Relaxed structures: amorphous Mo52W34Zr14

A learned potential made each cell by melting and quenching, and DFT then relaxed it at 0 K.

A cell of the glass, with its volume free (Mo52W34Zr14), relaxed in r2SCAN:
100
Lattice="11.9708 0 0 0 11.9708 0 0 0 11.9708" pbc="T T T"
W 7.112 7.706 0.057
Mo 3.446 0.942 0.174
Zr 1.923 10.474 0.355
Mo 10.499 6.231 0.458
Zr 5.462 10.833 0.646
Mo 5.411 5.729 0.694
W 11.325 1.567 0.884
Mo 6.142 2.291 0.901
W 0.86 4.63 0.896
Mo 11.426 9.131 1.015
Mo 8.308 5.051 1.304
Zr 3.67 3.491 1.727
W 2.852 6.414 1.671
Mo 4.815 8.044 1.857
Zr 9.167 8.144 2.002
Mo 9.872 11.197 1.981
Mo 9.014 2.477 2.34
W 1.955 8.886 2.381
Mo 0.134 6.828 2.471
W 7.584 0.269 2.582
W 1.147 2.245 2.626
Mo 2.791 0.23 2.683
Mo 11.014 4.083 2.698
Mo 7.074 9.67 2.817
Mo 0.287 11.375 2.829
W 6.903 6.624 2.911
W 5.188 1.045 3.009
Mo 4.255 10.075 3.368
Mo 1.663 4.871 3.53
Zr 6.564 3.665 3.557
Mo 9.478 5.978 3.552
W 10.776 1.363 3.893
Mo 4.379 5.628 3.893
Zr 11.384 8.867 4.189
Mo 3.342 2.817 4.384
Mo 2.494 7.499 4.394
Mo 5.53 8.095 4.533
Mo 9.435 10.929 4.536
Mo 1.834 10.292 4.767
Mo 8.043 1.187 4.949
Mo 1.166 0.881 5.164
Mo 0.46 3.269 5.231
Zr 9.589 3.805 5.166
Zr 8.462 8.234 5.207
W 6.424 10.856 5.167
W 3.783 0.023 5.28
Mo 6.852 5.938 5.589
Zr 11.745 6.238 5.572
Mo 5.571 1.705 5.833
Mo 3.963 9.451 6.078
W 11.637 11.035 6.135
Mo 2.395 5.19 6.162
W 4.874 4.288 6.339
Mo 2.96 2.136 6.803
W 7.493 3.296 6.797
Mo 4.35 6.826 6.839
W 1.448 8.373 6.885
Zr 10.027 1.384 7.018
Mo 9.269 6.08 7.035
Mo 8.739 10.595 7.024
W 6.25 8.819 7.199
W 10.832 8.801 7.247
Mo 0.122 4.214 7.525
Mo 7.109 0.481 7.58
W 2.074 11.139 7.667
Mo 4.772 11.538 7.747
W 7.007 5.463 8.133
Mo 0.64 1.677 8.212
Mo 5.357 2.681 8.506
Mo 9.731 4.06 8.535
Mo 1.936 6.489 8.703
W 3.763 8.755 8.665
W 11.174 11.041 8.743
Zr 8.477 8.293 8.801
W 2.552 3.803 8.865
W 11.318 6.798 8.872
Mo 4.438 5.513 9.221
Mo 3.168 1.275 9.33
W 8.044 2.25 9.308
Mo 1.189 9.366 9.453
W 8.667 11.447 9.528
Mo 5.997 7.341 9.802
W 6.266 10.041 9.779
Mo 10.682 1.598 9.982
W 0.114 4.623 10.163
W 3.708 10.82 10.231
Mo 5.861 0.9 10.283
W 9.111 5.934 10.272
Mo 1.143 0.152 10.395
Mo 10.263 8.669 10.686
Zr 6.932 4.288 10.848
W 4.354 3.183 10.979
Mo 2.778 5.244 11.23
Mo 3.995 8.226 11.241
W 1.45 2.578 11.331
Zr 0.994 7.363 11.443
W 10.922 11.192 11.462
Mo 10.105 3.616 11.574
Zr 8.475 1.076 11.869
W 8.354 10.058 11.865

A cell of the glass, with its volume free (Mo52W34Zr14), relaxed in r2SCAN:
100
Lattice="11.9871 0 0 0 11.9871 0 0 0 11.9871" pbc="T T T"
W 8.167 11.172 0.017
Mo 6.849 5.068 0.201
Mo 0.453 7.822 0.244
Zr 9.837 6.636 0.29
Mo 5.221 7.173 0.494
Mo 2.546 5.787 0.721
W 11.765 4.445 0.778
Mo 5.219 11.894 0.847
Mo 7.346 2.071 0.888
Zr 4.573 2.88 0.853
Mo 1.018 10.353 0.918
Mo 9.918 1.783 1.129
Mo 0.434 1.376 1.247
W 6.248 9.388 1.588
Zr 3.554 9.613 1.844
Mo 10.475 11.311 1.8
W 8.84 9.089 1.899
Mo 9.039 4.256 2.049
W 4.504 5.55 2.373
Mo 1.752 4.062 2.539
W 11.246 8.625 2.521
W 7.553 11.604 2.508
Zr 2.784 0.83 2.607
Zr 7.415 6.609 2.567
Mo 10.974 5.925 2.814
W 6.606 3.73 2.898
Zr 1.727 7.208 2.887
Mo 5.719 1.34 3.248
W 11.171 3.056 3.237
Mo 0.932 10.366 3.452
W 8.745 1.664 3.679
W 3.908 3.447 3.793
W 5.007 7.662 3.949
Mo 4.929 10.824 3.919
Mo 7.348 9.236 4.07
Mo 11.522 0.561 4.225
W 9.561 10.771 4.174
Mo 8.768 4.832 4.542
Mo 9.704 7.854 4.489
W 5.758 5.068 4.926
Mo 2.937 5.953 4.885
W 1.327 2.41 4.992
Mo 0.221 4.822 4.968
W 2.137 11.735 5.215
Mo 0.193 7.249 5.33
Mo 4.26 1.537 5.359
Mo 6.955 11.738 5.408
W 7.026 2.418 5.532
Mo 7.416 7.011 5.628
Zr 2.843 8.817 5.601
Zr 11.678 9.793 5.986
Zr 10.043 2.759 6.053
W 5.841 9.11 6.162
W 2.831 4.03 6.444
Mo 9.402 11.941 6.427
Mo 8.707 9.492 6.749
W 4.348 11.288 6.653
Mo 4.94 6.602 6.846
Mo 0.115 0.709 6.868
Zr 9.986 5.988 6.956
Zr 7.224 4.612 7.448
Mo 2.694 1.541 7.551
Mo 0.158 3.332 7.6
W 0.75 5.929 7.614
W 1.888 10.804 7.737
Mo 5.432 1.629 7.817
Mo 7.849 1.422 8.134
W 6.535 10.963 8.067
W 1.319 8.358 8.226
W 4.224 8.972 8.305
W 4.576 4.062 8.388
Mo 7.303 7.935 8.358
Mo 3.125 6.321 8.564
W 10.44 1.067 8.739
W 11.195 10.602 8.731
W 9.374 3.499 8.869
Mo 1.953 3.782 9.221
Zr 10.565 7.906 9.335
W 3.923 11.447 9.401
Mo 1.191 0.853 9.533
Mo 8.616 10.561 9.495
W 5.654 6.582 9.685
Mo 11.099 5.099 9.755
W 8.32 5.926 9.756
Mo 3.857 2.023 10.156
Mo 6.562 3.431 10.195
Mo 1.156 9.918 10.31
W 6.244 0.67 10.448
Mo 1.212 5.98 10.602
Mo 8.804 1.401 10.707
Mo 11.478 2.666 10.667
Zr 5.892 9.672 10.674
Mo 4.029 4.937 10.898
Zr 3.177 8.212 11.007
W 11.301 11.905 11.227
Mo 7.892 8.149 11.363
Mo 9.161 3.924 11.48
Mo 10.44 9.486 11.637
Mo 2.785 0.097 11.778
Mo 1.913 3.018 11.812

A cell of the glass, with its volume free (Mo52W34Zr14), relaxed in r2SCAN:
100
Lattice="11.9717 0 0 0 11.9717 0 0 0 11.9717" pbc="T T T"
Mo 1.508 4.595 0.293
Mo 7.369 8.022 0.252
Zr 8.697 10.763 0.426
Mo 7.598 3.578 0.729
Zr 5.598 5.579 0.792
W 8.95 6.029 0.763
Mo 4.648 8.181 0.94
Mo 11.439 9.931 0.943
Zr 6.344 0.713 1.136
Mo 10.954 0.677 1.132
W 3.985 10.677 1.213
Mo 11.955 6.952 1.269
Zr 10.614 3.857 1.384
Mo 3.45 1.283 1.528
Mo 1.101 2.295 1.468
W 1.85 9.035 1.639
Mo 9.453 8.476 1.898
Mo 3.209 3.873 1.965
W 2.609 6.463 1.965
Mo 1.265 11.611 2.568
Zr 8.651 1.669 2.794
Zr 6.724 10.042 2.793
W 7.11 7.191 2.856
Zr 5.502 3.002 3.124
W 7.926 4.712 3.05
Mo 10.154 6.363 3.202
Mo 9.908 11.016 3.281
Mo 4.649 6.104 3.418
W 4.074 8.701 3.402
Mo 11.408 1.807 3.522
W 0.74 4.554 3.493
W 11.63 9.074 3.607
W 4.274 11.84 3.582
Mo 1.364 7.208 4.093
Mo 2.408 1.855 4.247
Mo 10.197 3.927 4.427
Mo 8.837 8.551 4.49
Mo 2.275 10.114 4.528
Mo 6.538 0.689 4.579
W 3.071 4.323 4.8
Mo 11.951 11.652 4.796
W 7.684 3.089 5.271
W 6.307 8.002 5.258
W 5.909 5.22 5.368
Mo 5.052 10.212 5.594
Mo 9.39 0.983 5.75
Mo 8.334 5.909 5.672
Mo 7.508 10.71 5.846
Zr 3.656 7.383 5.947
Mo 5.076 2.843 6.004
Zr 10.825 6.871 6.026
Mo 10.213 9.997 5.974
Zr 0.063 2.624 6.114
W 4.229 0.551 6.353
Mo 0.918 8.765 6.52
W 1.664 0.17 6.712
Zr 1.332 5.512 6.661
Mo 9.464 3.791 7.051
Mo 8.3 8.366 7.083
W 7.254 1.439 7.386
Mo 3.063 9.991 7.399
W 2.625 2.715 7.47
W 11.184 11.814 7.47
Mo 4.135 4.896 7.564
Mo 6.98 4.224 7.889
Mo 6.258 6.572 7.903
W 5.494 8.932 7.999
Mo 8.688 11.03 8.172
Mo 10.538 9.02 8.499
W 5.531 11.368 8.541
W 11.433 4.329 8.598
W 9.251 6.382 8.602
Mo 9.668 1.864 8.7
Mo 3.074 7.231 8.713
W 4.92 2.282 8.795
Mo 0.323 7.156 8.822
Mo 0.944 10.402 8.92
Mo 2.977 0.314 8.984
W 0.602 1.554 8.999
Mo 1.893 4.583 9.464
W 7.747 8.853 9.628
Mo 4.568 4.829 10.003
Mo 7.464 0.228 10.074
W 7.086 2.856 10.162
Zr 10.648 11.497 10.314
Mo 9.358 4.196 10.383
Mo 7.375 5.831 10.366
W 5.266 7.495 10.418
Zr 3.364 9.669 10.462
Mo 2.619 2.532 10.802
Mo 0.506 8.723 10.876
W 4.57 0.433 10.995
Mo 11.623 2.634 11.029
W 11.44 5.724 10.969
Mo 9.975 8.048 11.019
W 2.473 6.872 11.243
W 6.037 10.148 11.397
Zr 1.488 11.816 11.613
W 9.085 1.686 11.654
W 4.994 2.973 11.886

A cell of the glass, with its volume free (Mo52W34Zr14), relaxed in r2SCAN:
100
Lattice="11.9546 0 0 0 11.9546 0 0 0 11.9546" pbc="T T T"
W 11.19 1.822 0.027
Mo 10.172 11.117 0.033
Mo 6.943 3.448 0.316
Mo 5.973 0.537 0.542
Mo 8.72 1.356 0.451
W 2.601 4.076 0.523
Mo 4.11 8.076 0.844
Mo 0.704 11.337 0.796
Mo 7.199 9.141 1.022
W 11.188 6.738 1.077
W 9.658 4.141 1.182
Mo 4.927 4.87 1.195
W 3.988 1.919 1.364
Mo 0.409 4.397 1.856
W 3.109 11.16 1.885
Mo 8.811 7.112 2.047
Mo 1.58 8.806 1.974
Zr 1.187 1.63 2.304
W 3.077 6.222 2.324
Mo 7.331 4.998 2.383
Zr 10.662 9.355 2.436
Mo 10.628 0.179 2.62
W 5.954 7.263 2.648
Zr 7.997 11.299 2.566
W 7.839 2.226 2.701
Zr 5.358 9.902 2.911
Mo 10.45 2.646 3.178
Mo 5.506 3.044 3.285
W 3.03 3.811 3.328
Mo 0.675 6.585 3.349
Mo 5.506 0.494 3.509
Mo 1.013 10.815 3.692
Mo 10.28 5.169 3.786
Mo 3.313 8.205 3.875
Mo 7.855 8.979 4.014
Mo 3.231 1.272 4.177
Mo 5.129 5.421 4.465
W 7.721 6.482 4.62
Mo 0.894 3.609 4.656
W 10.167 7.63 4.712
W 8.189 3.814 4.835
Mo 11.679 0.775 4.853
Mo 0.754 8.594 4.985
Zr 8.773 0.902 5.127
Zr 3.341 10.519 5.338
Mo 2.624 5.986 5.36
Mo 6.499 10.797 5.423
Mo 10.107 10.206 5.532
W 5.278 7.798 5.645
Mo 6.314 2.231 5.711
Mo 3.819 3.3 6.044
W 0.089 5.908 6.03
W 10.872 3.184 6.079
W 9.418 5.641 6.587
Zr 1.575 1.072 6.671
Mo 4.633 0.543 6.753
Mo 6.682 5.135 6.867
Zr 8.06 8.492 6.877
W 0.507 10.357 6.891
W 2.698 8.244 6.98
Mo 1.522 3.85 7.244
Mo 10.589 0.544 7.344
Mo 11.179 7.93 7.387
Mo 5.259 9.75 7.536
W 4.103 5.468 7.598
Zr 8.602 2.932 7.749
Zr 7.604 11.817 7.864
W 5.542 2.665 8.179
Mo 1.739 6.376 8.429
W 2.966 10.801 8.387
W 5.917 7.157 8.457
Mo 11.022 4.925 8.597
W 2.999 1.798 8.83
Mo 11.746 2.479 8.957
Mo 8.614 6.765 8.998
Zr 9.988 9.881 9.02
W 1.054 8.815 9.194
W 5.297 0.057 9.491
W 6.631 4.64 9.65
Mo 6.935 9.266 9.608
W 3.909 8.188 9.652
Zr 0.575 11.769 9.697
Mo 9.71 0.839 9.78
W 2.039 4.201 9.794
Mo 11.152 7.062 10.107
W 7.13 1.836 10.159
Mo 4.255 5.555 10.434
W 9.329 3.391 10.46
W 4.55 2.725 10.754
Mo 7.772 11.154 10.988
W 11.742 4.462 11.238
Mo 3.34 0.151 11.266
Mo 1.655 2.027 11.273
Mo 9.028 5.746 11.273
Mo 2.452 9.687 11.278
W 5.091 10.081 11.399
Zr 6.446 7.025 11.496
Mo 9.171 8.434 11.54
Zr 1.755 6.774 11.582
Mo 11.8 9.126 11.596

A cell of the glass, with its volume free (Mo52W34Zr14), relaxed in r2SCAN:
100
Lattice="11.9685 0 0 0 11.9685 0 0 0 11.9685" pbc="T T T"
Mo 11.278 7.337 0.226
Zr 2.139 6.341 0.268
W 7.715 11.02 0.432
Mo 9.234 5.62 0.594
W 7.221 1.605 0.688
Zr 10.695 10.047 0.95
W 6.804 4.2 0.96
W 5.93 9.142 1.095
W 3.722 4.099 1.322
W 4.873 6.57 1.283
Mo 4.674 11.649 1.309
Mo 1.146 3.384 1.355
Zr 9.963 2.913 1.635
Mo 11.939 0.644 1.663
Mo 7.414 6.959 1.79
Mo 3.313 8.771 1.813
Mo 1.746 10.784 1.9
W 2.63 1.37 2.122
Mo 9.267 0.254 2.4
Mo 5.269 2.225 2.382
W 11.52 5.512 2.419
Mo 0.823 8.185 2.354
Mo 10.007 7.602 2.755
Mo 8.329 9.414 2.925
W 6.681 11.499 3.036
W 8.591 4.782 3.094
Mo 2.132 5.451 3.079
W 7.448 2.259 3.632
Mo 5.657 8.069 3.616
Zr 5.53 4.971 3.658
W 4.391 10.35 3.826
Zr 0.354 2.734 3.938
Mo 3.08 3.312 4.004
Zr 11.364 10.645 4.041
Mo 3.22 7.309 4.32
Mo 1.915 0.203 4.416
Mo 4.458 1.044 4.464
Mo 7.905 6.87 4.493
W 1.993 9.575 4.59
W 9.718 2.268 4.656
Mo 0.022 7.633 4.811
W 8.917 11.552 4.837
Mo 10.23 5.467 5
Mo 0.918 5.207 5.38
Mo 9.583 8.46 5.622
W 6.587 0.154 5.709
W 7.9 4.242 5.734
Mo 5.479 3.172 5.824
Zr 6.861 9.322 5.841
W 3.466 5.136 6.072
Mo 5.728 6.411 6.098
W 4.017 8.55 6.401
W 4.089 11.324 6.428
Zr 2.312 2.122 6.472
Mo 11.349 0.683 6.615
Mo 10.947 3.293 6.738
Mo 8.347 1.814 6.813
Mo 1.678 7.485 6.9
Mo 1.688 11.031 7.106
W 8.311 6.455 7.238
Zr 11.451 9.444 7.278
W 11.023 6.3 7.421
W 9.158 11.234 7.388
Mo 1.449 4.629 7.841
Zr 5.386 1.501 8.066
W 6.086 4.693 8.076
W 6.767 10.951 8.176
W 6.086 7.891 8.316
Mo 8.694 4.087 8.515
Mo 8.678 8.564 8.546
Mo 3.782 3.425 8.634
Mo 4.386 9.962 8.622
Zr 3.635 6.481 8.717
W 0.925 1.838 8.774
W 10.23 1.401 8.99
Mo 2.969 0.281 9.074
Mo 1.973 9.093 9.064
W 11.29 4.075 9.193
Mo 0.681 6.651 9.56
Mo 7.832 0.855 9.797
Mo 9.765 6.269 9.911
Mo 11.043 8.635 9.993
W 9.329 10.582 10.076
W 6.516 3.129 10.259
Mo 6.534 9.435 10.422
Zr 0.3 11.302 10.365
Zr 7.046 6.293 10.518
Zr 2.049 3.888 10.623
Mo 5.488 0.043 10.732
Mo 9.095 3.391 10.929
W 4.716 5.048 10.971
Mo 4.287 7.986 10.983
Mo 11.8 2.187 11.236
Mo 3.442 10.39 11.304
Mo 2.368 0.91 11.523
Mo 4.507 2.208 11.629
W 9.763 0.67 11.748
Mo 11.517 4.818 11.684
Mo 1.375 8.905 11.682
W 8.646 8.457 11.799

A cell of the glass, with its volume free (Mo52W34Zr14), relaxed in r2SCAN:
100
Lattice="11.9695 0 0 0 11.9695 0 0 0 11.9695" pbc="T T T"
Mo 1.484 6.858 0.449
Mo 8.08 10.845 0.668
Mo 9.257 8.318 0.957
Mo 11.195 1.387 1.112
Mo 10.766 6.294 1.079
W 3.657 11.819 1.117
W 0.269 4.246 1.44
Mo 8.01 5.669 1.432
Mo 6.585 8.311 1.442
W 4.1 2.74 1.544
W 0.092 8.794 1.482
W 9.592 3.549 1.6
W 1.665 2.033 1.732
Mo 1.226 11.19 1.922
Zr 6.795 3.126 1.958
Zr 5.146 5.887 1.992
Zr 3.401 8.685 1.98
Mo 2.668 4.946 2.227
W 5.877 10.675 2.229
W 10.476 10.712 2.269
Zr 8.576 0.799 3.026
Mo 5.35 0.963 3.134
Mo 0.99 6.869 3.108
Mo 8.06 9.713 3.259
Mo 10.7 5.427 3.616
Mo 7.839 7.051 3.561
Mo 11.114 2.684 3.687
W 10.289 8.131 3.797
Mo 11.624 0.374 3.998
Mo 2.588 1.144 4.02
Mo 3.909 10.813 4.033
W 4.333 3.387 4.081
Mo 8.718 3.816 4.119
W 5.377 8.178 4.222
Zr 1.433 4.135 4.509
Mo 6.379 5.081 4.451
Zr 0.575 9.893 4.507
Mo 3.557 6.074 4.667
W 6.709 2.308 4.91
W 2.83 8.516 4.89
Mo 9.648 10.732 5.033
W 6.809 11.383 5.124
Mo 0.297 6.817 5.544
Mo 7.75 8.654 5.839
W 4.661 0.887 5.869
Mo 0.543 1.557 6.002
Mo 10.921 4.262 6.025
Zr 9.134 6.221 6.041
Zr 9.469 1.442 6.226
Mo 5.28 9.689 6.427
Mo 6.211 6.643 6.549
W 10.476 8.786 6.524
Mo 2.6 2.67 6.558
W 7.816 3.836 6.79
Zr 4.777 4.197 6.892
Zr 2.658 11.07 6.907
Mo 3.682 7.434 7.04
Mo 11.504 11.514 7.211
Mo 1.772 5.496 7.369
Mo 1.04 8.694 7.398
W 8.289 10.534 7.469
Zr 6.792 1.325 7.644
Mo 11.306 6.736 8.183
Zr 11.779 3.152 8.323
W 4.094 1.485 8.429
Mo 8.638 7.651 8.519
Mo 5.654 10.966 8.623
Mo 9.616 4.757 8.651
W 6.119 8.301 8.782
W 1.59 1.072 8.885
W 7.118 5.432 8.875
W 10.508 9.85 8.96
Mo 3.594 9.047 9.115
W 2.692 3.931 9.164
Mo 4.471 6.018 9.185
Mo 8.636 2.363 9.344
Mo 5.798 3.249 9.382
W 1.075 10.295 9.445
Mo 1.932 7.147 9.638
Mo 8.388 11.755 9.777
W 11.021 0.759 9.941
W 3.532 11.526 10.16
Mo 0.249 5.356 10.378
Mo 8.351 9.258 10.521
W 9.425 6.394 10.747
W 11.464 8.151 10.751
Mo 3.437 2.077 11.084
Mo 0.919 2.717 11.075
W 10.459 3.51 11.089
Mo 6.813 6.932 11.13
W 7.925 4.065 11.254
Zr 6.064 1.121 11.441
W 4.189 7.282 11.409
Zr 5.425 9.886 11.389
W 1.259 0.151 11.509
Mo 5.447 4.47 11.499
Mo 2.805 4.812 11.635
Mo 2.173 9.504 11.637
Mo 10.782 10.71 11.59
W 8.918 1.291 11.939
